Relaxed structures: R-3m CaCN2(01-12) on Pna21 MgSiN2(010)

4 cells of CaCN2(01-12) on 3 of MgSiN2(010), with [01-1-1] along [100]; the film is strained by +1.7% and −2.2% in the plane and +0.9% along its normal. The learned potential PET-MAD placed the film on the substrate, for up to three pairs of terminations. DFT then relaxed up to 6 Å on each side of the interface, with the rest of the substrate held and the rest of the film rigid, and the same atoms of each slab alone.

The interface (28 C, 28 Ca, 36 Mg, 128 N and 36 Si atoms), relaxed in r2SCAN+rVV10:
256
Lattice="0 5.2609 0 -14.9217 0 0 0 0 51.84" pbc="T T F"
N -14.253 2.891 6.606
N -9.279 2.891 6.606
N -4.306 2.891 6.606
Mg -9.999 4.757 6.762
Mg -5.025 4.757 6.762
Mg -0.051 4.757 6.762
N -12.012 4.677 7.028
N -7.038 4.677 7.028
N -2.064 4.677 7.028
Si -12.716 3.144 7.086
Si -7.742 3.144 7.086
Si -2.768 3.144 7.086
N -12.038 2.048 8.21
N -7.064 2.048 8.21
N -2.09 2.048 8.21
Si -12.505 0.367 8.395
Si -7.532 0.367 8.395
Si -2.558 0.367 8.395
Mg -9.982 2.175 8.379
Mg -5.009 2.175 8.379
Mg -0.035 2.175 8.379
N -14.232 0.256 8.581
N -9.258 0.256 8.581
N -4.284 0.256 8.581
N -11.746 5.019 9.834
N -6.772 5.019 9.834
N -1.798 5.019 9.834
Mg -12.438 3.079 10.033
Mg -7.464 3.079 10.033
Mg -2.49 3.079 10.033
Si -10.015 4.893 10.014
Si -5.041 4.893 10.014
Si -0.067 4.893 10.014
N -14.549 3.203 10.208
N -9.575 3.203 10.208
N -4.601 3.203 10.208
N -14.541 0.576 11.427
N -9.567 0.576 11.427
N -4.593 0.576 11.427
Mg -12.437 0.441 11.641
Mg -7.463 0.441 11.641
Mg -2.489 0.441 11.641
Si -10.012 2.261 11.624
Si -5.038 2.261 11.624
Si -0.065 2.261 11.624
N -11.741 2.373 11.817
N -6.767 2.373 11.817
N -1.793 2.373 11.817
N -14.228 2.888 13.049
N -9.254 2.888 13.049
N -4.28 2.888 13.049
Si -12.499 3 13.242
Si -7.525 3 13.242
Si -2.551 3 13.242
Mg -9.95 4.82 13.225
Mg -4.976 4.82 13.225
Mg -0.003 4.82 13.225
N -12.052 4.688 13.434
N -7.078 4.688 13.434
N -2.104 4.688 13.434
N -12.052 2.057 14.655
N -7.078 2.057 14.655
N -2.104 2.057 14.655
Si -12.499 0.37 14.847
Si -7.525 0.37 14.847
Si -2.551 0.37 14.847
Mg -9.95 2.189 14.864
Mg -4.976 2.189 14.864
Mg -0.003 2.189 14.864
N -14.228 0.257 15.04
N -9.254 0.257 15.04
N -4.28 0.257 15.04
N -11.741 5.004 16.272
N -6.767 5.004 16.272
N -1.793 5.004 16.272
Mg -12.437 3.072 16.448
Mg -7.463 3.072 16.448
Mg -2.489 3.072 16.448
Si -10.012 4.891 16.464
Si -5.038 4.891 16.464
Si -0.065 4.891 16.464
N -14.539 3.204 16.657
N -9.565 3.204 16.657
N -4.591 3.204 16.657
N -14.539 0.573 17.877
N -9.565 0.573 17.877
N -4.591 0.573 17.877
Mg -12.437 0.441 18.087
Mg -7.463 0.441 18.087
Mg -2.489 0.441 18.087
Si -10.012 2.261 18.07
Si -5.038 2.261 18.07
Si -0.065 2.261 18.07
N -11.741 2.373 18.262
N -6.767 2.373 18.262
N -1.793 2.373 18.262
N -14.228 2.888 19.495
N -9.254 2.888 19.495
N -4.28 2.888 19.495
Mg -9.959 4.809 19.649
Si -12.5 3.005 19.697
Si -7.521 2.997 19.701
Si -2.553 3 19.7
Mg -4.985 4.81 19.663
Mg -0.014 4.813 19.66
N -12.056 4.693 19.884
N -7.073 4.682 19.896
N -2.104 4.687 19.895
N -12.073 2.07 21.124
N -7.08 2.052 21.118
N -2.127 2.059 21.128
Si -12.519 0.372 21.303
Si -7.532 0.36 21.318
Si -2.567 0.359 21.323
Mg -9.956 2.176 21.256
Mg -4.974 2.171 21.284
Mg -0.011 2.187 21.278
N -9.27 0.248 21.432
N -14.252 0.244 21.46
N -4.3 0.22 21.466
N -11.769 5.012 22.734
N -6.793 5.009 22.774
N -1.808 5.001 22.759
Si -10.037 4.904 22.86
Si -5.056 4.904 22.927
Si -0.081 4.913 22.91
Mg -12.481 3.096 22.98
Mg -7.473 3.055 22.967
Mg -2.565 3.072 22.969
N -9.532 3.231 23.043
N -14.538 3.23 23.116
N -4.621 3.213 23.124
Si -10.202 2.13 24.146
N -14.469 0.627 24.241
N -9.562 0.604 24.191
N -4.467 0.611 24.223
Si -5.253 2.077 24.238
Si -0.318 2.113 24.199
Mg -7.594 0.381 24.723
Mg -2.462 0.389 24.724
Mg -12.43 0.495 24.667
N -6.79 2.299 24.779
N -1.833 2.386 24.775
N -11.672 2.466 24.788
N -8.33 4.835 26.622
N -1.578 4.961 26.612
N -12.457 5.058 26.677
N -4.91 4.51 26.888
Ca -10.654 3.43 27.038
C -8.626 0.652 27.138
Ca -6.765 3.071 27.087
Ca -3.03 3.11 27.088
C -1.292 0.74 27.208
C -12.513 0.898 27.239
Ca -14.384 3.598 27.196
C -4.882 0.403 27.264
N -4.849 1.59 27.619
N -8.911 1.756 27.597
N -12.572 2.004 27.741
N -1.002 1.791 27.759
N -6.829 3.608 29.539
N -3.067 3.634 29.518
N -14.344 3.801 29.543
N -10.548 3.772 29.459
Ca -4.949 2.107 30.032
Ca -8.714 2.175 30.041
C -6.843 4.73 30.037
C -3.065 4.744 30.044
C -10.579 4.869 30.014
Ca -1.228 2.189 30.116
Ca -12.428 2.3 30.104
C -14.295 4.904 30.083
N -6.86 0.593 30.541
N -3.06 0.592 30.577
N -14.244 0.741 30.618
N -10.611 0.701 30.571
N -12.424 2.545 32.486
N -8.694 2.545 32.486
N -4.964 2.545 32.486
N -1.233 2.545 32.486
Ca -14.29 1.032 32.998
Ca -10.559 1.032 32.998
Ca -6.829 1.032 32.998
Ca -3.098 1.032 32.998
C -12.424 3.663 32.998
C -8.694 3.663 32.998
C -4.963 3.663 32.998
C -1.233 3.663 32.998
N -12.424 4.78 33.51
N -8.694 4.78 33.51
N -4.964 4.78 33.51
N -1.233 4.78 33.51
N -14.29 1.323 35.432
N -10.559 1.323 35.432
N -6.829 1.323 35.432
N -3.098 1.323 35.432
C -14.289 2.44 35.944
C -10.559 2.44 35.944
C -6.829 2.44 35.944
C -3.098 2.44 35.944
Ca -12.425 5.07 35.944
Ca -8.694 5.07 35.944
Ca -4.964 5.07 35.944
Ca -1.233 5.07 35.944
N -14.29 3.558 36.456
N -10.559 3.558 36.456
N -6.829 3.558 36.456
N -3.098 3.558 36.456
N -12.424 0.1 38.379
N -8.694 0.1 38.379
N -4.964 0.1 38.379
N -1.233 0.1 38.379
C -12.424 1.218 38.891
C -8.694 1.218 38.891
C -4.963 1.218 38.891
C -1.233 1.218 38.891
Ca -14.29 3.848 38.891
Ca -10.559 3.848 38.891
Ca -6.829 3.848 38.891
Ca -3.098 3.848 38.891
N -12.424 2.335 39.402
N -8.694 2.335 39.402
N -4.964 2.335 39.402
N -1.233 2.335 39.402
N -14.289 4.233 41.31
N -10.558 4.233 41.31
N -6.828 4.233 41.31
N -3.098 4.233 41.31
C -14.288 0.087 41.816
C -10.557 0.087 41.816
C -6.827 0.087 41.816
C -3.096 0.087 41.816
Ca -12.422 2.722 41.851
Ca -8.692 2.722 41.851
Ca -4.962 2.722 41.851
Ca -1.231 2.722 41.851
N -14.29 1.203 42.321
N -10.559 1.203 42.321
N -6.829 1.203 42.321
N -3.098 1.203 42.321
N -12.421 3.005 44.334
N -8.69 3.005 44.334
N -4.96 3.005 44.334
N -1.229 3.005 44.334
Ca -14.286 1.463 44.706
Ca -10.556 1.463 44.706
Ca -6.825 1.463 44.706
Ca -3.095 1.463 44.706
C -12.422 4.163 44.775
C -8.691 4.163 44.775
C -4.961 4.163 44.775
C -1.231 4.163 44.775
N -12.422 0.042 45.197
N -8.692 0.042 45.197
N -4.962 0.042 45.197
N -1.231 0.042 45.197

The strained slab of R-3m CaCN2(01-12) alone (28 C, 28 Ca and 56 N atoms), relaxed in r2SCAN+rVV10:
112
Lattice="0 5.2609 0 -14.9217 0 0 0 0 32" pbc="T T F"
N -12.424 4.823 6.797
N -8.693 4.823 6.796
N -4.963 4.823 6.796
N -1.232 4.824 6.797
C -12.424 0.706 7.218
C -8.693 0.706 7.217
C -4.963 0.706 7.217
C -1.232 0.706 7.218
Ca -14.289 3.408 7.26
Ca -10.558 3.408 7.26
Ca -6.828 3.408 7.26
Ca -3.098 3.408 7.26
N -12.424 1.869 7.646
N -8.693 1.869 7.646
N -4.962 1.869 7.646
N -1.232 1.869 7.646
N -14.288 3.668 9.638
N -10.557 3.667 9.638
N -6.827 3.667 9.638
N -3.097 3.668 9.638
Ca -12.423 2.15 10.107
Ca -8.692 2.15 10.107
Ca -4.962 2.15 10.107
Ca -1.232 2.15 10.107
C -14.288 4.787 10.143
C -10.557 4.786 10.143
C -6.827 4.786 10.143
C -3.097 4.786 10.143
N -14.288 0.644 10.645
N -10.557 0.644 10.645
N -6.827 0.644 10.645
N -3.096 0.644 10.645
N -12.421 2.545 12.544
N -8.691 2.545 12.544
N -4.96 2.545 12.544
N -1.23 2.545 12.544
Ca -14.286 1.031 13.056
Ca -10.556 1.031 13.056
Ca -6.825 1.031 13.056
Ca -3.095 1.031 13.056
C -12.421 3.662 13.056
C -8.69 3.662 13.056
C -4.96 3.662 13.056
C -1.23 3.662 13.056
N -12.421 4.779 13.568
N -8.691 4.779 13.568
N -4.96 4.779 13.568
N -1.23 4.779 13.568
N -14.286 1.322 15.491
N -10.556 1.322 15.491
N -6.825 1.322 15.491
N -3.095 1.322 15.491
C -14.286 2.439 16.003
C -10.556 2.439 16.003
C -6.825 2.439 16.003
C -3.095 2.439 16.003
Ca -12.421 5.07 16.003
Ca -8.691 5.07 16.003
Ca -4.96 5.07 16.003
Ca -1.23 5.07 16.003
N -14.286 3.557 16.514
N -10.556 3.557 16.514
N -6.825 3.557 16.514
N -3.095 3.557 16.514
N -12.421 0.1 18.437
N -8.691 0.1 18.437
N -4.96 0.1 18.437
N -1.23 0.1 18.437
C -12.421 1.217 18.949
C -8.69 1.217 18.949
C -4.96 1.217 18.949
C -1.23 1.217 18.949
Ca -14.286 3.847 18.949
Ca -10.556 3.847 18.949
Ca -6.825 3.847 18.949
Ca -3.095 3.847 18.949
N -12.421 2.334 19.461
N -8.691 2.334 19.461
N -4.96 2.334 19.461
N -1.23 2.334 19.461
N -14.285 4.232 21.369
N -10.555 4.232 21.369
N -6.824 4.232 21.369
N -3.094 4.232 21.369
C -14.284 0.086 21.874
C -10.554 0.086 21.874
C -6.824 0.086 21.874
C -3.093 0.086 21.874
Ca -12.419 2.721 21.91
Ca -8.689 2.721 21.91
Ca -4.958 2.721 21.91
Ca -1.228 2.721 21.91
N -14.286 1.202 22.38
N -10.556 1.202 22.38
N -6.825 1.202 22.38
N -3.095 1.202 22.38
N -12.417 3.004 24.392
N -8.687 3.004 24.392
N -4.956 3.004 24.392
N -1.226 3.004 24.392
Ca -14.283 1.462 24.764
Ca -10.552 1.462 24.764
Ca -6.822 1.462 24.764
Ca -3.091 1.462 24.764
C -12.418 4.162 24.833
C -8.688 4.162 24.833
C -4.958 4.162 24.833
C -1.227 4.162 24.833
N -12.419 0.042 25.256
N -8.689 0.042 25.256
N -4.958 0.042 25.256
N -1.228 0.042 25.256

The interface (28 C, 28 Ca, 36 Mg, 128 N and 36 Si atoms), relaxed in r2SCAN+rVV10:
256
Lattice="0 5.2609 0 -14.9217 0 0 0 0 51.84" pbc="T T F"
N -12.028 2.103 6.588
N -7.054 2.103 6.588
N -2.08 2.103 6.588
Mg -10.006 2.171 6.745
Mg -5.032 2.171 6.745
Mg -0.058 2.171 6.745
N -14.2 0.272 6.984
N -9.226 0.272 6.984
N -4.252 0.272 6.984
Si -12.575 0.647 7.081
Si -7.601 0.647 7.081
Si -2.627 0.647 7.081
N -11.72 4.99 8.212
N -6.746 4.99 8.212
N -1.772 4.99 8.212
Mg -12.447 3.116 8.322
Mg -7.473 3.116 8.322
Mg -2.499 3.116 8.322
Si -9.989 4.886 8.383
Si -5.016 4.886 8.383
Si -0.042 4.886 8.383
N -14.544 3.203 8.565
N -9.571 3.203 8.565
N -4.597 3.203 8.565
N -14.539 0.575 9.804
N -9.565 0.575 9.804
N -4.591 0.575 9.804
Mg -12.431 0.452 10.046
Mg -7.457 0.452 10.046
Mg -2.483 0.452 10.046
Si -10.015 2.266 9.982
Si -5.042 2.266 9.982
Si -0.068 2.266 9.982
N -11.742 2.385 10.175
N -6.768 2.385 10.175
N -1.794 2.385 10.175
N -14.225 2.888 11.409
N -9.251 2.888 11.409
N -4.277 2.888 11.409
Si -12.499 3 11.604
Si -7.525 3 11.604
Si -2.551 3 11.604
Mg -9.95 4.82 11.587
Mg -4.976 4.82 11.587
Mg -0.003 4.82 11.587
N -12.052 4.688 11.797
N -7.078 4.688 11.797
N -2.104 4.688 11.797
N -12.052 2.057 13.017
N -7.078 2.057 13.017
N -2.104 2.057 13.017
Si -12.499 0.37 13.209
Si -7.525 0.37 13.209
Si -2.551 0.37 13.209
Mg -9.95 2.189 13.226
Mg -4.976 2.189 13.226
Mg -0.003 2.189 13.226
N -14.228 0.257 13.402
N -9.254 0.257 13.402
N -4.28 0.257 13.402
N -11.741 5.004 14.634
N -6.767 5.004 14.634
N -1.793 5.004 14.634
Mg -12.437 3.072 14.81
Mg -7.463 3.072 14.81
Mg -2.489 3.072 14.81
Si -10.012 4.891 14.827
Si -5.038 4.891 14.827
Si -0.065 4.891 14.827
N -14.539 3.204 15.019
N -9.565 3.204 15.019
N -4.591 3.204 15.019
N -14.539 0.573 16.239
N -9.565 0.573 16.239
N -4.591 0.573 16.239
Mg -12.437 0.441 16.449
Mg -7.463 0.441 16.449
Mg -2.489 0.441 16.449
Si -10.012 2.261 16.432
Si -5.038 2.261 16.432
Si -0.065 2.261 16.432
N -11.741 2.373 16.624
N -6.767 2.373 16.624
N -1.793 2.373 16.624
N -14.228 2.888 17.857
N -9.254 2.888 17.857
N -4.28 2.888 17.857
Si -12.499 3 18.049
Si -7.525 3 18.049
Si -2.551 3 18.049
Mg -9.95 4.82 18.032
Mg -4.976 4.82 18.032
Mg -0.003 4.82 18.032
N -12.052 4.688 18.242
N -7.078 4.688 18.242
N -2.104 4.688 18.242
N -12.052 2.057 19.462
N -7.078 2.057 19.462
N -2.104 2.057 19.462
Si -12.507 0.367 19.66
Si -7.522 0.37 19.66
Si -2.55 0.371 19.675
Mg -9.953 2.178 19.666
Mg -4.964 2.201 19.689
Mg -0.013 2.193 19.673
N -9.251 0.249 19.844
N -14.236 0.263 19.859
N -4.279 0.265 19.872
N -11.751 4.983 21.072
N -6.759 5.017 21.091
N -1.802 5.037 21.12
Mg -12.478 3.068 21.197
Mg -7.453 3.087 21.197
Mg -2.462 3.08 21.246
Si -10.023 4.877 21.265
Si -5.026 4.921 21.319
Si -0.071 4.923 21.308
N -9.558 3.194 21.442
N -14.573 3.222 21.467
N -4.574 3.228 21.493
N -14.51 0.609 22.709
N -9.59 0.564 22.662
N -4.598 0.604 22.753
Si -10.028 2.236 22.844
Mg -12.395 0.423 22.94
Mg -7.52 0.481 22.888
Si -5.001 2.3 22.924
Si -0.053 2.287 22.906
Mg -2.491 0.46 23.028
N -11.761 2.312 22.983
N -6.746 2.341 23.031
N -1.795 2.344 23.092
Si -12.572 3.232 24.132
Si -7.702 3.22 24.082
Si -2.615 3.296 24.23
N -9.298 2.848 24.258
N -14.211 2.973 24.288
N -4.279 3.029 24.333
N -7.269 4.695 24.629
Mg -9.849 4.92 24.611
Mg -14.831 5 24.62
Mg -5.211 4.95 24.617
N -11.901 4.621 24.664
N -1.956 4.693 24.756
N -14.063 0.285 26.522
N -5.429 0.302 26.601
N -9.73 0.37 26.601
C -13.727 1.349 27.032
C -9.743 1.523 27.046
C -5.777 1.383 27.061
Ca -11.747 4.234 27.09
Ca -7.771 4.237 27.1
Ca -4.045 3.792 27.296
Ca -0.527 3.788 27.286
N -6.134 2.456 27.541
N -9.756 2.654 27.513
N -2.287 2.347 27.639
N -13.371 2.404 27.554
C -2.288 1.11 27.688
N -2.288 5.178 27.789
N -11.666 4.297 29.508
N -7.849 4.302 29.505
N -4.277 4.142 29.694
N -0.299 4.141 29.685
C -11.605 0.138 30.047
C -7.905 0.144 30.043
Ca -9.759 2.818 30.005
C -4.231 0.025 30.129
C -0.355 0.021 30.127
Ca -13.44 2.666 30.062
Ca -6.068 2.682 30.069
Ca -2.289 2.724 30.1
N -11.543 1.242 30.574
N -7.962 1.249 30.568
N -4.183 1.173 30.563
N -0.411 1.166 30.568
N -13.485 3.085 32.476
N -9.755 3.085 32.476
N -6.024 3.085 32.476
N -2.294 3.085 32.476
Ca -11.62 1.572 32.988
Ca -7.89 1.572 32.988
Ca -4.159 1.572 32.988
Ca -0.429 1.572 32.988
C -13.485 4.203 32.988
C -9.755 4.203 32.988
C -6.024 4.203 32.988
C -2.294 4.203 32.988
N -13.485 0.059 33.499
N -9.755 0.059 33.499
N -6.024 0.059 33.499
N -2.294 0.059 33.499
N -11.62 1.863 35.422
N -7.89 1.863 35.422
N -4.159 1.863 35.422
N -0.429 1.863 35.422
Ca -13.485 0.349 35.934
Ca -9.755 0.349 35.934
Ca -6.024 0.349 35.934
Ca -2.294 0.349 35.934
C -11.62 2.98 35.934
C -7.889 2.98 35.934
C -4.159 2.98 35.934
C -0.429 2.98 35.934
N -11.62 4.097 36.446
N -7.89 4.097 36.446
N -4.159 4.097 36.446
N -0.429 4.097 36.446
N -13.485 0.64 38.369
N -9.755 0.64 38.369
N -6.024 0.64 38.369
N -2.294 0.64 38.369
C -13.485 1.758 38.881
C -9.755 1.758 38.881
C -6.024 1.758 38.881
C -2.294 1.758 38.881
Ca -11.62 4.388 38.88
Ca -7.89 4.388 38.88
Ca -4.159 4.388 38.88
Ca -0.429 4.388 38.88
N -13.485 2.875 39.392
N -9.755 2.875 39.392
N -6.024 2.875 39.392
N -2.294 2.875 39.392
N -11.619 4.773 41.3
N -7.889 4.773 41.3
N -4.158 4.773 41.3
N -0.428 4.773 41.3
C -11.618 0.627 41.806
C -7.888 0.627 41.806
C -4.157 0.627 41.806
C -0.427 0.627 41.806
Ca -13.483 3.262 41.841
Ca -9.753 3.262 41.841
Ca -6.022 3.262 41.841
Ca -2.292 3.262 41.841
N -11.62 1.743 42.311
N -7.89 1.743 42.311
N -4.159 1.743 42.311
N -0.429 1.743 42.311
N -13.482 3.545 44.323
N -9.751 3.545 44.323
N -6.021 3.545 44.323
N -2.29 3.545 44.323
Ca -11.616 2.003 44.695
Ca -7.886 2.003 44.695
Ca -4.155 2.003 44.695
Ca -0.425 2.003 44.695
C -13.482 4.703 44.765
C -9.752 4.703 44.765
C -6.022 4.703 44.765
C -2.291 4.703 44.765
N -13.483 0.582 45.187
N -9.753 0.582 45.187
N -6.022 0.582 45.187
N -2.292 0.582 45.187
